Relaxed structures from a DFT study of interstitial H next to interstitial H in Cu2O (Pn-3m)

They can include metastable forms, forms that only their symmetry keeps from distorting, and reference structures, such as a clean host or a free molecule. Many lattices were held, and may come from another functional. Learned potentials proposed many of the starting structures, and made any amorphous part.

A supercell with the defect (48 Cu, 2 H and 24 O atoms), relaxed in HSE06:
74
Lattice="8.494 -4.247 -4.247 -8.494 -4.247 -4.247 4.247 4.247 -8.494" pbc="T T T"
Cu 4.259 -2.176 -14.907
O 3.271 -5.189 -13.942
O 3.099 -1.196 -13.874
O -1.05 -1.204 -13.757
Cu 4.327 -4.22 -12.795
Cu 6.356 -2.127 -12.776
Cu 4.143 -0.107 -12.799
Cu 2.346 -6.127 -12.679
Cu 0.039 -4.201 -12.691
Cu 2.103 -2.207 -12.711
Cu -0.051 -0.16 -12.621
O 5.364 -3.212 -11.677
O 5.201 0.97 -11.734
O 1.075 -3.195 -11.551
O 1.01 0.944 -11.588
Cu 8.562 -1.977 -10.682
Cu 6.342 0.005 -10.657
Cu 10.617 0.036 -10.727
Cu 8.466 2.042 -10.653
Cu 6.624 -3.955 -10.569
Cu 4.275 -2.183 -10.622
Cu 2.112 -0.091 -10.566
Cu -2.105 -0.018 -10.592
Cu -0.032 2.095 -10.625
Cu 2.22 -4.205 -10.512
Cu -0.019 -2.136 -10.513
Cu 0.153 -6.17 -10.425
O 3.187 -1.169 -9.554
O 7.492 -0.954 -9.582
O 3.344 -5.272 -9.507
O -1.083 -5.235 -9.466
O -1.109 -1.084 -9.462
Cu 2.163 2.171 -8.563
Cu 2.24 -6.313 -8.452
Cu 4.391 -4.199 -8.466
Cu -2.234 -2.21 -8.529
Cu 6.446 -2.006 -8.488
Cu 4.221 -0.078 -8.511
Cu -0.021 0.036 -8.482
Cu 6.342 2.021 -8.478
Cu -0.024 -4.167 -8.406
Cu 2.066 -2.106 -8.438
O -3.346 -3.328 -7.559
O 1.151 -7.422 -7.456
O 1.072 1.149 -7.5
O 5.421 -3.103 -7.42
O 5.261 0.978 -7.441
O 0.966 -3.057 -7.322
O -7.012 -2.79 -7.088
Cu -2.28 -4.483 -6.524
Cu 2.094 0.035 -6.454
Cu 2.041 -4.203 -6.382
Cu 6.46 -4.178 -6.368
Cu -4.253 -2.159 -6.423
Cu 4.214 -2.145 -6.412
Cu 4.253 2.126 -6.438
Cu -0.526 -2.475 -6.334
Cu 6.349 -0.009 -6.346
Cu -6.211 -4.191 -6.219
H -1.99 -2.026 -5.926
O 3.115 -5.315 -5.394
O 3.021 -1.163 -5.414
O -0.559 -0.387 -5.172
Cu -2.346 -2.691 -4.592
H -1.041 -1.006 -4.602
Cu 4.083 -0.106 -4.37
Cu 4.183 -4.268 -4.341
Cu -8.41 -4.227 -4.278
Cu 2.013 -2.208 -4.293
Cu 6.336 -2.126 -4.27
Cu 0.46 0.561 -4.025
O 5.246 -3.22 -3.285
Cu -0.005 -2.153 -2.162
O -0.983 -1.029 -1.105

A supercell with the defect (48 Cu, 2 H and 24 O atoms), relaxed in PBEsol:
74
Lattice="8.494 -4.247 -4.247 -8.494 -4.247 -4.247 4.247 4.247 -8.494" pbc="T T T"
Cu 4.264 -2.191 -14.874
Cu 8.438 -2.142 -14.874
O 3.284 -5.208 -13.931
O 3.098 -1.216 -13.851
O -1.03 -1.168 -13.749
Cu 4.339 -4.239 -12.779
Cu 6.349 -2.147 -12.752
Cu 4.123 -0.077 -12.801
Cu 2.346 -6.137 -12.669
Cu 0.022 -4.193 -12.689
Cu 2.1 -2.217 -12.687
Cu -0.042 -0.118 -12.606
O 5.198 0.982 -11.724
O 5.362 -3.232 -11.641
O 1.032 1.014 -11.612
O 1.056 -3.197 -11.538
O 1.446 -7.047 -11.348
Cu 8.562 -1.97 -10.684
Cu 6.339 0.014 -10.652
Cu 10.617 0.013 -10.711
Cu 6.673 -3.94 -10.565
Cu 4.26 -2.188 -10.611
Cu 2.095 -0.06 -10.582
Cu -2.092 -0.003 -10.575
Cu 4.27 2.099 -10.609
Cu 8.479 2.056 -10.636
Cu 2.208 -4.212 -10.512
Cu -0.011 -2.108 -10.502
Cu 0.141 -6.171 -10.417
O 3.167 -1.146 -9.568
O 7.486 -0.952 -9.584
O 3.339 -5.289 -9.526
O -1.095 -5.237 -9.457
O -1.1 -1.067 -9.441
Cu 2.174 2.194 -8.553
Cu 4.357 -4.194 -8.476
Cu -2.215 -2.233 -8.538
Cu 6.426 -2.007 -8.507
Cu 4.217 -0.068 -8.521
Cu -0.007 0.077 -8.494
Cu 6.354 2.041 -8.491
Cu 2.235 -6.307 -8.448
Cu -0.027 -4.159 -8.408
Cu 2.051 -2.09 -8.447
O -3.334 -3.352 -7.566
O 5.28 0.983 -7.459
O 1.096 1.163 -7.49
O 1.154 -7.416 -7.44
O 5.409 -3.111 -7.437
O 0.963 -3.045 -7.319
Cu -2.274 -4.527 -6.532
Cu 2.157 0.064 -6.464
Cu 2.019 -4.205 -6.368
Cu -0.596 -2.557 -6.373
Cu -4.263 -2.194 -6.434
Cu 4.211 -2.152 -6.426
Cu 6.361 -0.005 -6.356
Cu 4.27 2.112 -6.433
Cu 6.449 -4.135 -6.335
Cu -6.22 -4.177 -6.215
H -2.054 -1.982 -6.017
O 3.093 -5.32 -5.374
O 3.026 -1.176 -5.419
O -0.518 -0.446 -5.216
Cu -2.338 -2.723 -4.673
H -1.013 -1.09 -4.636
Cu 4.099 -0.125 -4.382
Cu 4.162 -4.271 -4.316
Cu -8.408 -4.214 -4.264
Cu 2.069 -2.236 -4.263
Cu 6.331 -2.135 -4.253
Cu 0.457 0.554 -4.072
O 5.245 -3.234 -3.262
O -0.982 -1.003 -1.1

A supercell with the defect (48 Cu, 2 H and 24 O atoms), relaxed in RPBE:
74
Lattice="8.494 -4.247 -4.247 -8.494 -4.247 -4.247 4.247 4.247 -8.494" pbc="T T T"
O 5.417 -3.138 -15.839
O 3.329 -5.073 -13.97
O 7.257 -1.203 -13.83
O -1.005 -1.111 -13.62
Cu 2.265 -6.049 -12.801
Cu 2.11 -2.084 -12.783
Cu 8.332 -0.094 -12.811
Cu 0.076 -4.151 -12.688
Cu 4.378 -4.226 -12.677
Cu 6.356 -2.268 -12.607
Cu 0.045 0.034 -12.581
O 5.177 0.888 -11.68
O 1.126 -3.096 -11.601
O 5.492 -3.406 -11.424
O 1.521 -6.953 -11.331
Cu 2.148 0.058 -10.703
Cu 10.585 0.099 -10.729
Cu 4.324 -2.227 -10.602
Cu 8.594 -2.046 -10.595
Cu 6.336 -0.081 -10.616
Cu 8.396 2.096 -10.616
Cu 2.209 -4.123 -10.509
Cu 0.008 -2.078 -10.546
Cu -2.067 -0.009 -10.524
Cu 4.343 2.054 -10.529
Cu 0.122 -6.159 -10.43
O 3.115 -1.155 -9.693
O 3.285 -5.248 -9.506
O 7.537 -0.971 -9.529
O -1.113 -5.236 -9.431
O -1.099 -1.128 -9.42
Cu -2.347 -2.282 -8.666
Cu 4.162 -0.103 -8.589
Cu 2.173 2.194 -8.564
Cu 4.418 -4.237 -8.476
Cu 2.05 -2.098 -8.492
Cu 6.532 -2.079 -8.461
Cu 2.204 -6.261 -8.392
Cu 0.029 -4.166 -8.412
Cu -0.018 0.01 -8.447
Cu 6.352 2.039 -8.424
O -3.567 -3.316 -7.693
O 5.214 0.932 -7.476
O 1.083 1.155 -7.508
O 5.482 -3.171 -7.419
O 0.99 -3.022 -7.287
Cu -2.428 -4.378 -6.621
Cu -0.685 -2.379 -6.62
Cu 4.221 -2.235 -6.457
Cu -4.46 -2.138 -6.539
Cu 2.149 0.026 -6.506
Cu 4.238 2.135 -6.454
Cu -0.027 -6.355 -6.393
Cu 4.247 -6.339 -6.387
H -2.156 -1.757 -6.354
Cu 6.334 -0.032 -6.369
Cu 1.989 -4.26 -6.338
Cu 6.527 -4.167 -6.296
Cu -6.26 -4.186 -6.16
Cu -1.717 0.048 -6.022
O -1.23 -5.287 -5.501
O 2.936 -1.326 -5.511
O -0.255 -0.797 -4.994
Cu -2.517 -2.371 -4.93
Cu 3.93 -0.204 -4.459
Cu -0.148 -4.321 -4.344
Cu 6.266 -2.144 -4.264
H -0.677 -1.391 -4.329
Cu -8.364 -4.188 -4.197
Cu 2.086 -2.323 -4.201
Cu 0.612 0.442 -3.973
O 5.127 -3.223 -3.282
O -3.052 -2.981 -3.231
O -0.9 -1.011 -1.04

A supercell with the defect (48 Cu, 2 H and 24 O atoms), relaxed in r2SCAN:
74
Lattice="8.494 -4.247 -4.247 -8.494 -4.247 -4.247 4.247 4.247 -8.494" pbc="T T T"
Cu 4.243 -2.177 -14.888
O 3.292 -5.177 -13.935
O 3.053 -1.204 -13.886
O -1.019 -1.164 -13.723
Cu 4.364 -4.248 -12.756
Cu 2.354 -6.091 -12.657
Cu 0.024 -4.195 -12.696
Cu 2.079 -2.209 -12.705
Cu 6.354 -2.183 -12.736
Cu -0.016 -0.098 -12.595
O 5.171 0.957 -11.748
O 5.414 -3.284 -11.595
O 1.071 1.05 -11.626
O 1.064 -3.204 -11.543
O 1.492 -6.987 -11.293
Cu 8.557 -1.983 -10.694
Cu 6.315 -0.006 -10.671
Cu 10.609 0.026 -10.717
Cu 4.286 -2.223 -10.601
Cu 2.119 -0.058 -10.611
Cu -2.101 0.002 -10.578
Cu 4.263 2.066 -10.608
Cu 8.454 2.052 -10.643
Cu 2.225 -4.19 -10.499
Cu 6.725 -3.999 -10.502
Cu -0.014 -2.118 -10.516
Cu 0.123 -6.158 -10.401
O 3.162 -1.172 -9.592
O 7.488 -0.944 -9.602
O 3.353 -5.267 -9.505
O -1.115 -1.084 -9.46
O -1.123 -5.23 -9.444
Cu -2.253 -2.245 -8.577
Cu 2.167 2.171 -8.559
Cu 4.406 -4.196 -8.465
Cu 2.037 -2.089 -8.45
Cu 6.462 -2.011 -8.503
Cu 4.206 -0.082 -8.544
Cu -0.024 0.042 -8.491
Cu 6.352 2.042 -8.479
Cu 2.244 -6.286 -8.431
Cu -0.036 -4.154 -8.405
O -3.382 -3.341 -7.59
O 5.257 0.977 -7.472
O 1.08 1.14 -7.502
O 1.154 -7.399 -7.436
O 5.455 -3.113 -7.423
O 0.943 -3.031 -7.311
Cu -2.316 -4.492 -6.546
Cu 2.139 0.024 -6.493
Cu 4.205 -6.372 -6.39
Cu 1.993 -4.208 -6.367
Cu -0.641 -2.496 -6.431
Cu -4.285 -2.168 -6.447
Cu 4.232 -2.165 -6.428
Cu 6.332 -0.011 -6.358
Cu 4.256 2.119 -6.442
Cu 6.483 -4.158 -6.328
Cu -6.198 -4.146 -6.172
H -2.06 -1.884 -6.037
O 3.06 -5.343 -5.384
O 3.013 -1.208 -5.44
O -0.418 -0.463 -5.141
Cu -2.374 -2.636 -4.714
H -0.869 -1.115 -4.564
Cu 4.065 -0.141 -4.397
Cu -0.162 -4.329 -4.337
Cu 4.134 -4.294 -4.328
Cu -8.4 -4.217 -4.253
Cu 2.052 -2.265 -4.284
Cu 6.298 -2.138 -4.254
Cu 0.518 0.57 -3.993
O 5.212 -3.25 -3.273
O -0.963 -1.028 -1.08
